Relaxed structures: Fm-3m Cu(111) on Pm-3m MgAu(110)

11 cells of Cu(111) on 4 of MgAu(110), with [2-31] along [001]; the film is strained by +2.6% and −3.8% in the plane and +0.5% along its normal. The learned potential PET-MAD placed the film on the substrate, for up to three pairs of terminations. DFT then relaxed up to 6 Å on each side of the interface, with the rest of the substrate held and the rest of the film rigid, and the same atoms of each slab alone.

The interface (Au20Cu66Mg20), relaxed in r2SCAN+rVV10:
106
Lattice="6.5066 0 0 0 9.2018 0 0 0 35.84" pbc="T T F"
Mg -0.001 0 7.049
Mg 3.253 0 7.049
Mg -0.001 4.601 7.049
Mg 3.253 4.601 7.049
Au 1.627 2.298 7.212
Au 4.88 2.298 7.212
Au 1.627 6.899 7.212
Au 4.88 6.899 7.212
Au 1.623 -0.001 9.405
Au 4.877 -0.001 9.405
Mg 3.252 2.301 9.408
Mg 6.505 2.301 9.408
Au 1.623 4.6 9.405
Au 4.877 4.6 9.405
Mg 3.252 6.902 9.408
Mg 6.505 6.902 9.408
Mg 0 0 11.7
Mg 3.253 0 11.7
Au 1.627 2.3 11.7
Au 4.88 2.3 11.7
Mg 0 4.601 11.7
Mg 3.253 4.601 11.7
Au 1.627 6.901 11.7
Au 4.88 6.901 11.7
Au 4.877 0.003 14.027
Mg 3.235 2.301 14.035
Mg 6.486 2.298 13.979
Au 1.624 4.605 13.997
Au 4.878 4.607 14.036
Mg 0.011 6.908 14.007
Mg 3.272 6.91 13.993
Au 1.634 0.001 14.06
Au 1.714 6.853 16.248
Mg 3.306 0.069 16.327
Au 1.474 2.243 16.27
Au 4.9 2.433 16.274
Mg 3.205 4.571 16.285
Mg 0.02 4.654 16.286
Au 4.893 6.893 16.281
Mg 6.494 9.129 16.305
Cu 0.006 3.209 18.528
Cu 1.721 4.937 18.526
Cu 3.458 6.611 18.503
Cu 0.615 0.794 18.647
Cu 4.727 1.494 18.626
Cu 2.435 2.429 18.612
Cu 4.196 4.06 18.599
Cu 5.86 5.801 18.578
Cu 1.09 7.505 18.619
Cu 5.245 8.295 18.567
Cu 2.888 9.101 18.788
Cu 1.447 3.524 20.619
Cu 5.608 4.352 20.628
Cu 3.22 5.187 20.602
Cu 0.842 6.026 20.627
Cu 4.974 6.871 20.628
Cu 4.4 0.169 20.703
Cu 2.024 1.048 20.725
Cu 6.168 1.861 20.674
Cu 3.826 2.683 20.666
Cu 2.613 7.666 20.692
Cu 0.248 8.555 20.657
Cu 5.865 0.448 22.722
Cu 3.497 1.29 22.733
Cu 1.12 2.138 22.727
Cu 5.266 2.97 22.716
Cu 2.899 3.8 22.697
Cu 0.538 4.632 22.698
Cu 4.679 5.463 22.69
Cu 2.314 6.286 22.709
Cu 6.453 7.137 22.697
Cu 4.089 7.967 22.718
Cu 1.721 8.81 22.721
Cu 0.818 0.718 24.772
Cu 4.958 1.555 24.772
Cu 2.592 2.392 24.772
Cu 0.226 3.228 24.772
Cu 4.367 4.064 24.772
Cu 2.001 4.901 24.772
Cu 6.141 5.738 24.772
Cu 3.775 6.574 24.772
Cu 1.409 7.411 24.772
Cu 5.55 8.247 24.772
Cu 3.184 9.084 24.772
Cu 4.64 0.145 26.813
Cu 2.274 0.982 26.813
Cu 6.415 1.819 26.813
Cu 4.048 2.655 26.813
Cu 1.682 3.491 26.813
Cu 5.823 4.328 26.813
Cu 3.457 5.165 26.813
Cu 1.091 6.001 26.813
Cu 5.231 6.838 26.813
Cu 2.865 7.674 26.813
Cu 0.499 8.511 26.813
Cu 6.094 0.407 28.848
Cu 3.728 1.243 28.848
Cu 1.362 2.08 28.848
Cu 5.503 2.916 28.848
Cu 3.137 3.753 28.848
Cu 0.77 4.589 28.848
Cu 4.911 5.426 28.848
Cu 2.545 6.263 28.848
Cu 0.179 7.099 28.848
Cu 4.32 7.936 28.848
Cu 1.953 8.772 28.848

The strained slab of Fm-3m Cu(111) alone (Cu66), relaxed in r2SCAN+rVV10:
66
Lattice="6.5066 0 0 0 9.2018 0 0 0 24" pbc="T T F"
Cu 0.574 0.752 6.905
Cu 4.715 1.586 6.905
Cu 2.348 2.423 6.906
Cu 6.489 3.26 6.906
Cu 4.122 4.096 6.905
Cu 1.758 4.933 6.905
Cu 5.897 5.769 6.906
Cu 3.532 6.607 6.906
Cu 1.165 7.442 6.906
Cu 5.306 8.281 6.906
Cu 2.939 9.117 6.907
Cu 4.394 0.18 8.943
Cu 2.029 1.019 8.944
Cu 6.17 1.854 8.942
Cu 3.805 2.69 8.94
Cu 1.439 3.527 8.942
Cu 5.58 4.363 8.942
Cu 3.215 5.2 8.941
Cu 0.848 6.036 8.942
Cu 4.989 6.874 8.942
Cu 2.622 7.709 8.943
Cu 0.258 8.546 8.94
Cu 5.856 0.448 10.98
Cu 3.49 1.286 10.982
Cu 1.123 2.123 10.982
Cu 5.263 2.959 10.981
Cu 2.898 3.795 10.981
Cu 0.532 4.631 10.981
Cu 4.673 5.469 10.981
Cu 2.307 6.303 10.982
Cu 6.449 7.141 10.98
Cu 4.082 7.977 10.982
Cu 1.716 8.814 10.981
Cu 0.806 0.718 13.02
Cu 4.947 1.554 13.02
Cu 2.581 2.391 13.02
Cu 0.215 3.227 13.02
Cu 4.355 4.064 13.02
Cu 1.989 4.9 13.02
Cu 6.13 5.737 13.02
Cu 3.764 6.574 13.02
Cu 1.398 7.41 13.02
Cu 5.538 8.246 13.02
Cu 3.172 9.083 13.02
Cu 4.628 0.145 15.06
Cu 2.263 0.981 15.06
Cu 6.403 1.818 15.06
Cu 4.037 2.654 15.06
Cu 1.671 3.491 15.06
Cu 5.812 4.327 15.06
Cu 3.446 5.164 15.06
Cu 1.079 6 15.06
Cu 5.22 6.837 15.06
Cu 2.854 7.674 15.06
Cu 0.488 8.51 15.06
Cu 6.083 0.406 17.095
Cu 3.717 1.243 17.095
Cu 1.351 2.079 17.095
Cu 5.491 2.916 17.095
Cu 3.125 3.752 17.095
Cu 0.759 4.589 17.095
Cu 4.9 5.425 17.095
Cu 2.534 6.262 17.095
Cu 0.168 7.098 17.095
Cu 4.308 7.935 17.095
Cu 1.942 8.771 17.095
